Relaxed point defects in Y2MoO6 (C2/c)

Each is one defect in a periodic cell, named by the atoms that it adds and removes. Nearby atoms may have rearranged, and its site needn't be the most stable one. Unless it was free, the lattice is the bulk crystal's, which may come from another functional.

One interstitial S atom (Mo8O48SY16, charge -1, atomic moments summing to 0.9 μB), loosely relaxed in r2SCAN:
73
Lattice="6.4942 5.5163 5.0859 -6.4942 5.5163 -5.0859 -3.3938 0 10.1535" pbc="T T T"
Y -4.416 4.243 -3.087
O -3.093 6.009 -2.157
O -6.019 5.414 -2.123
O -3.292 3.311 -1.255
O -1.59 7.831 -0.69
Y -5.57 7.053 -0.638
O -0.948 2.545 -0.498
O -0.884 5.017 0.111
Mo -2.309 3.835 0.257
O -6.864 5.704 0.427
S -3.529 5.868 0.514
O -4.154 4.461 1.054
Y -0.428 6.974 1.236
Y -0.477 1.17 1.261
O -4.493 8.136 1.568
O -2.304 2.88 1.852
Y -6.194 4.155 1.992
O -1.976 8.399 2.024
Mo 1.814 4.001 2.198
O 0.601 5.261 2.482
O 0.158 2.724 2.814
O -2.056 5.978 2.817
Mo -3.479 7.141 2.833
O -7.709 5.325 2.975
O -4.901 6.111 3.187
O 0.619 8.026 3.218
Y -1.35 4.073 3.749
O 2.441 3.265 3.752
Y -1.274 9.827 3.795
O -5.074 3.222 3.88
O 2.411 6.151 4.389
O -3.237 7.974 4.42
Y -6.934 6.812 4.487
O -2.756 2.605 4.643
O 5.094 5.3 4.671
Mo 0.929 7.096 4.766
O -0.349 5.886 4.975
O -3.029 5.145 5.15
Mo -4.326 3.944 5.385
O -8.534 5.735 5.494
O -0.698 8.443 5.48
O -0.262 3.165 5.63
Y 3.47 4.266 5.675
O -5.764 4.95 5.695
Y -2.092 6.977 6.33
O -5.813 7.814 6.314
Y -2.154 1.19 6.355
O 1.488 7.664 6.378
O -4.033 3.076 6.94
O 1.532 5.077 6.925
O 4.271 5.643 7.218
O -3.56 8.433 7.208
Mo 0.2 3.934 7.267
O -1.134 5.13 7.494
O -3.763 5.865 7.635
Mo -5.095 7.061 7.829
O -1.41 2.556 7.981
Y 2.719 6.824 8.2
O -1.035 7.958 8.252
Y -2.824 4.053 8.82
O 0.728 3.386 8.908
Y -2.981 9.858 8.911
O 0.763 6.15 9.492
O 3.449 5.313 9.748
Mo -0.687 7.128 9.832
O -1.908 5.884 10.065
O -2.365 8.437 10.572
O -1.796 3.141 10.781
Y 1.863 4.244 10.774
O -0.058 7.821 11.394
O -0.092 4.958 12.032
O 2.581 5.726 12.304
Y 0.968 6.817 13.275

One interstitial S atom (Mo8O48SY16, charge +1, atomic moments summing to 0.8 μB), loosely relaxed in r2SCAN:
73
Lattice="6.4942 5.5163 5.0859 -6.4942 5.5163 -5.0859 -3.3938 0 10.1535" pbc="T T T"
Y -4.415 4.253 -3.127
O -5.981 5.435 -2.1
O -3.085 6.04 -2.01
O -3.29 3.189 -1.209
O -1.55 7.879 -0.677
O -0.971 2.524 -0.493
S -3.483 5.693 -0.181
Mo -2.298 3.73 0.217
O -0.931 4.936 0.234
O -6.872 5.729 0.445
O -4.072 4.662 0.96
Y -0.436 1.135 1.299
Y -0.405 7.027 1.292
O -4.409 7.937 1.46
O -2.329 2.936 1.843
Y -6.16 4.199 1.985
O -1.958 8.414 2.104
Mo 1.778 4.016 2.225
O 0.559 5.282 2.509
O -2.256 5.916 2.56
O 0.103 2.749 2.84
Mo -3.532 7.146 2.884
O -7.702 5.343 2.968
O -4.941 6.105 3.249
O 0.661 8.044 3.239
Y -1.382 4.128 3.748
O 2.415 3.279 3.763
Y -1.262 9.854 3.815
O -5.076 3.242 3.895
O 2.391 6.108 4.395
Y 0.869 1.612 4.498
Y -6.918 6.806 4.479
O -3.223 7.953 4.456
O -2.748 2.625 4.628
O 5.111 5.297 4.682
Mo 0.941 7.09 4.77
O -0.393 5.916 4.964
O -3.039 5.177 5.141
Mo -4.33 3.958 5.4
O -8.519 5.724 5.493
O -0.679 8.462 5.501
O -0.286 3.201 5.664
Y 3.512 4.238 5.7
O -5.767 4.948 5.773
Y -2.04 6.981 6.332
O -5.828 7.777 6.349
Y -2.176 1.207 6.361
O 1.535 7.694 6.356
O 1.545 4.999 6.904
O -4.012 3.089 6.951
O 4.281 5.674 7.227
O -3.582 8.426 7.214
Mo 0.162 3.947 7.282
O -1.121 5.164 7.554
O -3.751 5.878 7.687
Mo -4.987 7.158 7.832
O -1.416 2.59 8.005
Y 2.709 6.815 8.22
O -1.046 7.977 8.274
Y -2.796 4.058 8.85
O 0.806 3.307 8.856
Y -2.947 9.875 8.929
O 0.741 6.118 9.479
O 3.437 5.322 9.756
Mo -0.694 7.12 9.837
O -1.949 5.902 10.088
O -2.368 8.455 10.595
Y 1.843 4.258 10.732
O -1.829 3.134 10.815
O -0.052 7.812 11.39
O -0.114 4.946 12.026
O 2.579 5.69 12.3
Y 0.954 6.721 13.25

One interstitial S atom (Mo8O48SY16, charge +3, atomic moments summing to 0.8 μB), loosely relaxed in r2SCAN:
73
Lattice="6.4942 5.5163 5.0859 -6.4942 5.5163 -5.0859 -3.3938 0 10.1535" pbc="T T T"
Y -4.34 4.195 -3.141
O -5.927 5.287 -2.164
O -3.212 5.981 -1.772
O -3.384 3.245 -1.201
Y -5.164 6.774 -0.641
O -1.495 7.892 -0.615
O -1.092 2.565 -0.417
O -1.339 5.135 0.089
Mo -2.661 3.968 0.32
O -6.817 5.697 0.329
O -4.09 4.953 0.716
Y -0.384 1.172 1.27
Y -0.443 6.959 1.299
O -4.169 7.748 1.315
O -2.357 3.078 1.867
Y -6.106 4.226 1.933
O -1.884 8.415 2.13
Mo 1.791 3.898 2.237
O 0.544 5.153 2.479
O -2.202 5.868 2.603
Mo -3.502 7.063 2.85
O -7.736 5.369 2.864
O 0.232 2.588 2.963
O -4.954 6.094 3.232
O 0.629 7.945 3.199
Y 4.19 6.811 3.331
Y -1.157 9.793 3.748
O 2.527 3.204 3.763
O -4.974 3.308 3.8
Y -1.239 4.045 3.774
O -3.227 7.985 4.421
O 2.349 6.067 4.451
Y -6.977 6.739 4.472
O -2.668 2.589 4.603
O 5.134 5.283 4.614
Mo 0.888 7.087 4.759
O -0.38 5.872 5.014
O -3.032 5.217 5.112
Mo -4.313 4.013 5.352
O -8.536 5.635 5.455
O -0.658 8.421 5.488
Y 3.559 4.17 5.691
O -5.81 4.9 5.745
O -0.169 3.105 5.772
O 1.631 7.847 6.246
Y -2.125 7.01 6.345
Y -1.753 1.447 6.359
O -5.957 7.56 6.421
O -3.992 3.185 6.918
O 1.576 4.979 6.91
O -3.677 8.429 7.217
Mo 0.12 4.038 7.303
O 4.311 5.674 7.304
O -1.217 5.181 7.514
O -3.868 5.857 7.72
Mo -5.186 6.991 8.008
Y 2.725 6.977 7.988
O -1.456 2.657 8.099
O -1.138 8.044 8.276
O 0.816 3.215 8.776
Y -2.999 3.991 8.902
Y -2.914 9.767 8.932
O 0.603 6.188 9.205
Mo -0.859 7.093 9.814
O 3.093 5.461 9.925
O -2.067 5.827 10.067
O -2.311 8.384 10.592
Y 1.641 3.733 10.723
O -1.896 3.027 10.835
S 2.103 6.33 10.792
O -0.027 7.619 11.364
O -0.081 4.801 11.994
O 2.632 5.965 12.213

One interstitial S atom (Mo8O48SY16, charge +5, atomic moments summing to 0.9 μB), loosely relaxed in r2SCAN:
73
Lattice="6.4942 5.5163 5.0859 -6.4942 5.5163 -5.0859 -3.3938 0 10.1535" pbc="T T T"
O -6.069 4.706 -2.345
O -3.284 6.109 -1.812
O -3.445 3.282 -1.228
O -1.417 7.865 -0.665
O -1.144 2.597 -0.546
Y -5.13 6.889 -0.426
O -1.395 5.105 0.047
Mo -2.713 3.942 0.314
O -6.81 5.668 0.28
O -4.067 5.015 0.789
O 0.715 8.788 0.752
Y -0.487 1.474 1.181
Y -0.393 6.725 1.293
O -3.836 7.799 1.429
S -0.228 9.779 1.436
O -2.262 3.086 1.856
Y -6.086 4.199 1.929
O -1.36 8.82 1.867
Mo 1.883 3.848 2.196
O 0.535 4.981 2.461
O -2.075 5.939 2.632
O -7.698 5.377 2.898
Mo -3.555 6.892 2.94
O 0.292 2.422 3.027
O -5.045 6.012 3.202
O 0.572 7.653 3.251
O 2.553 3.27 3.8
Y -1.16 3.988 3.837
O -5.104 3.162 3.871
Y -1.465 9.793 4.078
O -3.124 7.998 4.276
O 2.438 6.063 4.431
Y -7.025 6.871 4.469
O -2.741 2.685 4.67
O 5.162 5.23 4.671
Mo 0.93 6.992 4.834
O -3.048 5.251 4.98
O -0.323 5.753 5.137
Mo -4.289 3.97 5.276
O -5.725 5.066 5.593
O -8.554 5.717 5.616
O -0.67 8.35 5.584
Y 3.371 4.366 5.661
O -0.037 3.035 5.817
Y -2.124 1.229 6.347
Y -2.153 6.921 6.348
O 1.724 7.855 6.26
O -6.084 7.909 6.512
O -4.216 3.148 6.867
Y -7.277 4.376 6.988
O 1.559 4.965 6.995
O -3.662 8.394 7.107
O 4.378 5.738 7.255
Mo 0.086 3.984 7.357
O -1.2 5.224 7.646
O -3.96 5.861 7.614
Mo -5.19 7.114 7.929
O -1.543 2.67 7.995
Y 2.746 6.848 8.191
O -1.179 8.033 8.41
Y -2.958 9.846 8.675
O 0.796 3.203 8.823
Y -3.033 4.055 8.828
O 0.753 5.992 9.381
Mo -0.662 6.955 9.736
O 3.36 5.386 9.816
O -2.127 5.988 10.061
O -1.996 3.059 10.77
Y 1.748 4.243 10.764
O -0.267 7.787 11.269
O -0.215 5.004 11.921
O 2.537 5.724 12.324
Y 0.892 6.812 13.239

One interstitial P atom (Mo8O48PY16, charge -1), loosely relaxed in r2SCAN:
73
Lattice="6.4942 5.5163 5.0859 -6.4942 5.5163 -5.0859 -3.3938 0 10.1535" pbc="T T T"
Y -4.4 4.21 -3.111
O -6.02 5.308 -2.136
O -3.219 6.121 -1.799
O -3.288 3.317 -1.297
Y -5.338 6.879 -0.664
O -1.472 7.918 -0.684
O -0.92 2.52 -0.48
O -0.901 4.964 0.06
Mo -2.388 3.722 0.246
O -6.833 5.721 0.413
O -4.172 4.803 0.86
P -3.097 5.963 1.165
Y -0.411 6.982 1.198
Y -0.466 1.118 1.289
O -4.687 8.16 1.303
O -2.311 2.951 1.879
Y -6.132 4.19 1.98
O -2.161 8.352 2.129
Mo 1.808 3.988 2.196
O 0.519 5.196 2.453
O -2.373 5.805 2.617
O 0.199 2.62 2.874
O -7.711 5.306 2.967
Mo -3.914 7.411 2.985
O 0.609 7.983 3.183
O -5.015 6.036 3.272
O 2.475 3.277 3.731
Y -1.345 4.039 3.723
Y -1.317 9.765 3.823
O -5.121 3.198 3.915
O 2.385 6.129 4.36
Y -6.921 6.739 4.535
O -2.812 2.592 4.623
O -3.057 7.992 4.576
O 5.085 5.282 4.689
Mo 0.915 7.104 4.757
O -0.392 5.902 4.924
O -3.054 5.123 5.142
Mo -4.32 3.913 5.408
O -8.53 5.708 5.507
O -0.594 8.433 5.514
O -0.393 3.148 5.56
Y 3.421 4.254 5.693
O -5.77 4.909 5.822
Y -2.116 1.196 6.333
Y -2.096 6.973 6.333
O 1.64 7.747 6.299
O -5.828 7.74 6.367
O 1.488 5.078 6.931
O -3.95 3.057 6.964
Mo 0.162 3.824 7.151
O 4.257 5.646 7.232
O -3.558 8.425 7.243
O -1.144 5.075 7.453
O -3.816 5.857 7.66
Mo -5.131 7.048 7.914
O -1.234 2.574 8.03
Y 2.664 6.768 8.2
O -1.004 7.924 8.255
O 1.137 3.174 8.745
Y -2.819 4.06 8.834
Y -2.995 9.831 8.911
O 0.749 6.038 9.487
O 3.465 5.33 9.779
Mo -0.65 7.092 9.822
O -1.922 5.892 10.068
O -2.333 8.427 10.587
O -1.776 3.111 10.786
Y 1.93 4.179 10.784
O 0.002 7.789 11.375
O -0.107 4.948 12.015
O 2.603 5.712 12.308
Y 0.993 6.773 13.288

One interstitial P atom (Mo8O48PY16, charge +1, atomic moments summing to 1.8 μB), loosely relaxed in r2SCAN:
73
Lattice="6.4942 5.5163 5.0859 -6.4942 5.5163 -5.0859 -3.3938 0 10.1535" pbc="T T T"
Y -4.329 4.335 -3.09
O -5.961 5.363 -2.141
O -3.21 6.108 -1.829
O -3.355 3.279 -1.192
O -1.447 7.959 -0.668
Y -5.216 6.77 -0.548
O -1.075 2.609 -0.439
O -1.304 5.18 0.073
Mo -2.628 3.994 0.31
O -6.838 5.732 0.402
O -4.091 4.966 0.674
Y -0.437 1.202 1.24
Y -0.444 7 1.335
O -4.196 7.779 1.311
O -2.375 3.125 1.868
Y -6.102 4.228 1.893
O -1.892 8.464 2.111
Mo 1.532 3.737 2.391
O 0.304 5.134 2.483
O -2.265 5.928 2.606
O -7.684 5.349 2.917
Mo -3.574 7.105 2.874
O 0.088 2.565 3.075
O -4.918 5.982 3.227
O 0.698 7.967 3.155
O 2.522 3.277 3.826
Y -1.377 4.115 3.804
Y -1.242 9.861 3.771
O -5.319 3.133 4.029
O 2.388 6.103 4.34
Y -6.892 6.788 4.465
O -3.161 7.917 4.461
O -2.909 2.634 4.62
O 5.115 5.349 4.684
Mo 0.942 7.098 4.733
O -0.354 5.896 4.989
O -3.054 5.12 5.176
O -0.609 8.446 5.415
Mo -4.341 3.914 5.47
O -8.511 5.742 5.471
O -0.218 3.093 5.703
Y 3.535 4.247 5.705
O -5.724 5.008 5.789
Y -2.132 1.204 6.335
Y -2.062 6.97 6.314
O 1.632 7.758 6.297
O -5.81 7.76 6.4
O 1.521 4.947 6.943
O -3.957 3.107 7.023
O 4.265 5.755 7.211
O -3.506 8.404 7.235
Mo 0.096 3.889 7.275
O -1.174 5.137 7.502
O -3.833 5.862 7.723
Mo -5.128 7.066 7.943
O -1.427 2.603 8.04
O -0.983 8.035 8.074
Y 2.648 6.763 8.195
O 1.013 3.066 8.671
Y -2.959 3.994 8.896
Y -3.004 9.931 8.861
O 3.466 5.336 9.735
O 0.599 5.999 9.67
Mo -0.669 7.657 9.8
O -1.852 6.041 10.137
P -0.579 5.001 10.182
O -2.26 8.525 10.542
Y 2.066 4.072 10.753
O -2.044 3.02 10.878
O 0.102 7.982 11.448
O -0.249 4.92 11.735
O 2.558 5.697 12.269
Y 0.972 6.828 13.305

One interstitial P atom (Mo8O48PY16, charge +3), relaxed in r2SCAN:
73
Lattice="6.4942 5.5163 5.0859 -6.4942 5.5163 -5.0859 -3.3938 0 10.1535" pbc="T T T"
Y -4.391 4.354 -3.092
O -5.819 5.448 -1.918
O -3.224 5.991 -1.904
O -3.4 3.227 -1.235
O -1.432 7.628 -0.802
O -1.115 2.379 -0.455
Y -5.153 6.863 -0.516
O -1.375 4.957 0.056
Mo -2.737 3.84 0.347
O -6.811 5.768 0.44
O 0.537 8.653 0.502
O -4.028 5.005 0.77
P -0.613 9.651 1.043
Y -0.484 6.724 1.189
Y -0.347 1.296 1.395
O -4.092 7.83 1.451
O -1.673 8.64 1.679
O -2.299 3.06 1.928
Y -6.021 4.264 1.915
Mo 1.816 3.941 2.232
O 0.524 5.145 2.481
O -2.147 5.97 2.597
O -7.618 5.359 2.898
Mo -3.586 6.976 2.933
O 0.253 2.645 3.046
O 0.586 7.954 3.164
O -4.99 5.996 3.319
O 2.559 3.28 3.767
Y -1.243 4.058 3.838
O -5.055 3.23 3.893
Y -1.184 9.951 3.879
O 2.406 6.121 4.34
O -3.076 8.022 4.273
Y -6.969 6.828 4.49
O -2.715 2.659 4.696
Mo 0.939 7.159 4.725
O 5.179 4.727 4.814
O -0.299 5.908 5.016
O -3.039 5.212 5.051
Mo -4.335 3.987 5.369
O -8.539 5.73 5.445
O -0.581 8.442 5.516
Y 3.085 4.39 5.712
O -0.088 3.172 5.792
O -5.797 4.949 5.758
O 1.794 7.903 6.185
Y -2.132 1.216 6.345
Y -2.068 6.94 6.31
O -5.908 7.799 6.376
O -4.19 3.007 6.895
O 1.447 5.076 7.065
O 4.213 5.749 7.137
O -3.524 8.355 7.057
Mo 0.04 3.971 7.391
O -3.849 5.714 7.538
O -1.205 5.23 7.67
Mo -5.163 6.912 7.802
O -1.505 2.657 8.024
Y 2.741 6.864 8.242
O -1.095 7.972 8.388
Y -2.813 9.766 8.609
O 0.842 3.186 8.822
Y -3.08 3.938 8.868
O 0.778 6.01 9.496
O 3.478 5.356 9.779
Mo -0.702 6.907 9.776
O -2.144 5.891 10.051
Y 1.867 4.184 10.739
O -1.956 3.065 10.845
O -0.378 7.773 11.299
O -0.174 4.969 11.93
O 2.563 5.66 12.368
Y 0.907 6.83 13.174

One interstitial P atom (Mo8O48PY16, charge +5), loosely relaxed in r2SCAN:
73
Lattice="6.4942 5.5163 5.0859 -6.4942 5.5163 -5.0859 -3.3938 0 10.1535" pbc="T T T"
O -6.298 4.859 -2.666
O -3.352 6.111 -1.877
O -3.426 3.325 -1.276
O -1.486 7.732 -0.664
O -1.173 2.452 -0.521
Y -5.082 6.932 -0.412
O -1.395 5.004 0.046
O -6.77 5.695 0.217
Mo -2.744 3.875 0.331
O 0.664 8.669 0.66
O -4.028 5.046 0.782
Y -0.425 1.442 1.268
Y -0.424 6.654 1.269
P -0.425 9.563 1.268
O -3.956 7.842 1.458
O -2.23 3.074 1.893
Y -6.006 4.239 1.869
O -1.512 8.669 1.878
Mo 1.896 3.876 2.208
O 0.548 5.005 2.493
O -2.104 5.939 2.637
O -7.615 5.39 2.815
Mo -3.545 6.941 2.949
O 0.326 2.451 3.057
O 0.637 7.733 3.202
O -4.995 6.021 3.258
O -5.059 3.246 3.849
O 2.578 3.324 3.813
Y -1.166 3.997 3.853
Y -1.446 9.838 4.017
O -3.103 8.013 4.308
O 2.502 6.111 4.413
Y -6.958 6.879 4.466
O -2.727 2.679 4.688
Mo 0.963 7.057 4.783
O -3.015 5.236 5.034
O -0.284 5.817 5.083
O 5.449 4.859 5.201
Mo -4.289 3.991 5.306
O -8.478 5.75 5.448
O -0.604 8.373 5.549
O -5.719 5.053 5.665
O -0.043 3.085 5.819
Y 3.214 4.411 5.758
O 1.832 7.938 6.182
Y -2.12 1.235 6.345
Y -2.121 6.942 6.347
O -6.073 7.938 6.51
O -4.197 3.083 6.872
Y -7.457 4.41 6.933
O 1.479 5.054 7.027
O -3.638 8.373 7.145
O 4.235 5.749 7.242
Mo 0.048 3.992 7.386
O -3.959 5.815 7.609
O -1.225 5.237 7.659
Mo -5.205 7.056 7.909
O -1.514 2.679 8.004
Y 2.717 6.88 8.227
O -1.139 8.014 8.384
Y -2.796 9.84 8.676
O 0.819 3.246 8.842
Y -3.076 3.996 8.839
O 0.754 6.021 9.434
Mo -0.697 6.941 9.743
O 3.375 5.39 9.877
O -2.138 5.939 10.055
O -2.012 3.075 10.8
Y 1.766 4.238 10.823
O -0.288 7.841 11.235
O -0.212 5.046 11.911
O 2.529 5.695 12.473
Y 0.841 6.932 13.104

One interstitial P atom (Mo8O48PY16, atomic moments summing to 0.9 μB), loosely relaxed in r2SCAN:
73
Lattice="6.4942 5.5163 5.0859 -6.4942 5.5163 -5.0859 -3.3938 0 10.1535" pbc="T T T"
Y -4.4 4.202 -3.128
O -6.02 5.296 -2.137
O -3.231 6.094 -1.83
O -3.323 3.233 -1.284
Y -5.31 6.88 -0.692
O -1.503 7.917 -0.671
O -0.931 2.466 -0.52
O -1.046 4.931 0.077
Mo -2.354 3.598 0.196
O -6.784 5.731 0.418
O -4.003 4.872 0.913
Y -0.424 6.977 1.214
Y -0.463 1.072 1.3
P -3.113 6.127 1.281
O -2.27 2.887 1.86
Y -6.085 4.207 1.97
Mo 1.806 3.962 2.17
O -2.202 8.354 2.18
O 0.528 5.174 2.427
O -2.288 5.808 2.615
O 0.217 2.607 2.86
O -7.673 5.324 2.961
Mo -3.92 7.476 3.035
O 0.596 7.977 3.189
O -4.962 6.067 3.333
O 2.498 3.259 3.7
Y -1.333 4.034 3.709
Y -1.306 9.768 3.846
O -5.069 3.226 3.885
O 2.371 6.095 4.354
Y -6.925 6.757 4.538
O -2.777 2.589 4.61
O -3.087 8.032 4.64
O 5.087 5.261 4.674
Mo 0.921 7.097 4.752
O -0.39 5.911 4.923
O -3.039 5.128 5.165
Mo -4.314 3.925 5.403
O -8.522 5.699 5.503
O -0.584 8.436 5.537
O -0.396 3.195 5.566
Y 3.422 4.243 5.667
O -5.769 4.901 5.818
Y -2.104 1.194 6.326
Y -2.098 6.995 6.35
O 1.68 7.774 6.269
O 1.783 2.649 6.404
O -5.849 7.756 6.378
O 1.442 5.102 6.924
O -3.951 3.044 6.955
Mo 0.136 3.876 7.141
O 4.247 5.611 7.222
O -3.577 8.41 7.268
O -1.159 5.112 7.476
O -3.859 5.848 7.687
Mo -5.155 7.055 7.923
O -1.242 2.612 8.016
Y 2.685 6.784 8.205
O -1.007 7.955 8.283
O 1.102 3.195 8.741
Y -2.835 4.063 8.82
Y -2.965 9.827 8.906
O 0.729 6.048 9.472
O 3.475 5.347 9.779
Mo -0.682 7.071 9.822
O -1.985 5.887 10.052
O -2.369 8.426 10.604
O -1.809 3.103 10.745
Y 1.939 4.172 10.784
O -0.021 7.78 11.362
O -0.115 4.937 11.975
O 2.622 5.692 12.3
Y 0.978 6.699 13.231

One interstitial P atom (Mo8O48PY16, charge +2, atomic moments summing to 0.9 μB), loosely relaxed in r2SCAN:
73
Lattice="6.4942 5.5163 5.0859 -6.4942 5.5163 -5.0859 -3.3938 0 10.1535" pbc="T T T"
Y -4.553 3.986 -2.77
O -6.077 5.321 -2.087
O -3.297 5.985 -1.849
O -3.385 3.105 -1.059
O -1.516 7.89 -0.713
Y -5.287 6.835 -0.549
O -1.03 2.598 -0.378
O -1.324 5.139 0.027
Mo -2.592 3.93 0.359
O -6.885 5.736 0.549
O -4.063 4.94 0.666
Y -0.474 1.148 1.32
Y -0.441 6.924 1.283
O -4.176 7.804 1.294
Y -5.947 4.166 1.799
O -2.327 3.097 1.915
O -1.907 8.448 2.115
Mo 1.859 3.917 2.205
O 0.551 5.109 2.444
O -2.174 5.868 2.584
Mo -3.414 7.143 2.829
O 0.221 2.56 2.934
O 0.633 7.859 3.218
O -4.918 6.277 3.251
O -7.32 5.097 3.364
Y -1.157 4.066 3.749
O 2.488 3.232 3.763
O -5.064 3.321 3.815
Y -1.392 9.846 3.857
O 2.422 6.028 4.388
O -3.161 8.053 4.384
Y -6.775 7.186 4.507
O -2.712 2.638 4.607
O 5.163 5.292 4.738
P -7.072 4.466 4.79
Mo 0.995 7.017 4.777
O -0.306 5.845 5.021
O -2.901 5.246 5.108
Mo -4.068 3.937 5.268
O -8.187 5.435 5.5
O -0.595 8.439 5.466
O -5.823 5.048 5.569
O -0.181 3.117 5.713
Y 3.497 4.24 5.703
Y -2.197 1.302 6.319
Y -2.103 7.059 6.331
O 1.67 7.741 6.309
O -6.011 7.838 6.484
O 1.527 4.993 6.913
O -3.97 3.028 6.952
O -3.696 8.374 7.108
O 4.235 5.742 7.231
Mo 0.077 4.016 7.267
O -1.241 5.158 7.503
O -3.972 5.817 7.596
Mo -5.265 6.988 7.916
O -1.422 2.588 8.016
Y 2.613 6.815 8.212
O -1.196 7.938 8.208
O 0.797 3.461 8.877
Y -2.987 4.053 8.855
Y -3.241 9.569 8.862
O 0.655 6.269 9.523
O 3.381 5.421 9.786
Mo -0.784 7.281 9.899
O -2.054 6.001 10.051
O -2.551 8.469 10.713
O -1.869 3.061 10.77
Y 1.83 4.306 10.775
O -0.189 7.711 11.608
O -0.108 4.926 12.02
O 2.722 5.648 12.403
Y 1.064 6.823 13.306

One interstitial P atom (Mo8O48PY16, charge +4, atomic moments summing to 0.8 μB), loosely relaxed in r2SCAN:
73
Lattice="6.4942 5.5163 5.0859 -6.4942 5.5163 -5.0859 -3.3938 0 10.1535" pbc="T T T"
Y -4.279 4.352 -3.121
O -5.946 5.285 -2.084
O -3.261 6.036 -1.9
O -3.387 3.249 -1.258
O -1.428 7.663 -0.742
Y -5.162 6.775 -0.582
O -1.119 2.418 -0.482
O -1.378 4.987 0.07
Mo -2.724 3.85 0.333
O -6.8 5.729 0.402
O 0.533 8.783 0.619
O -4.036 4.988 0.759
P -0.651 9.736 1.033
Y -0.462 6.754 1.236
Y -0.362 1.415 1.365
O -4.032 7.785 1.405
O -1.606 8.751 1.777
O -2.266 3.057 1.912
Y -6.007 4.24 1.925
Mo 1.839 3.944 2.227
O 0.528 5.12 2.488
O -2.137 5.985 2.614
O -7.61 5.369 2.885
Mo -3.592 6.969 2.933
O 0.267 2.611 3.07
O 0.583 7.882 3.196
O -4.989 5.983 3.306
O 2.573 3.26 3.752
Y -1.231 4.053 3.849
O -5.05 3.191 3.874
Y -1.253 9.877 3.961
O 2.417 6.096 4.345
O -3.077 8.027 4.275
Y -6.983 6.83 4.493
O -2.711 2.654 4.684
O 5.176 4.766 4.817
Mo 0.939 7.111 4.753
O -3.043 5.203 5.055
O -0.303 5.866 5.056
Mo -4.332 3.968 5.344
O -8.597 5.741 5.435
O -0.587 8.402 5.56
Y 3.052 4.357 5.691
O -5.8 4.947 5.711
O -0.075 3.146 5.811
O 1.814 7.89 6.183
Y -2.122 1.222 6.339
Y -2.091 6.923 6.326
O -5.938 7.824 6.4
O -4.192 3.02 6.882
O 1.468 5.056 7.069
O 4.289 5.717 7.093
O -3.559 8.353 7.086
Mo 0.037 3.964 7.396
O -3.898 5.746 7.555
O -1.208 5.236 7.691
Mo -5.171 6.97 7.84
O -1.509 2.668 8.028
Y 2.774 6.85 8.213
O -1.116 7.986 8.406
Y -2.801 9.784 8.611
O 0.857 3.156 8.804
Y -3.078 3.978 8.857
O 0.785 5.993 9.475
O 3.46 5.364 9.78
Mo -0.688 6.898 9.76
O -2.159 5.93 10.062
Y 1.852 4.189 10.743
O -1.974 3.081 10.841
O -0.375 7.776 11.278
O -0.173 4.99 11.914
O 2.569 5.666 12.373
Y 0.903 6.846 13.159
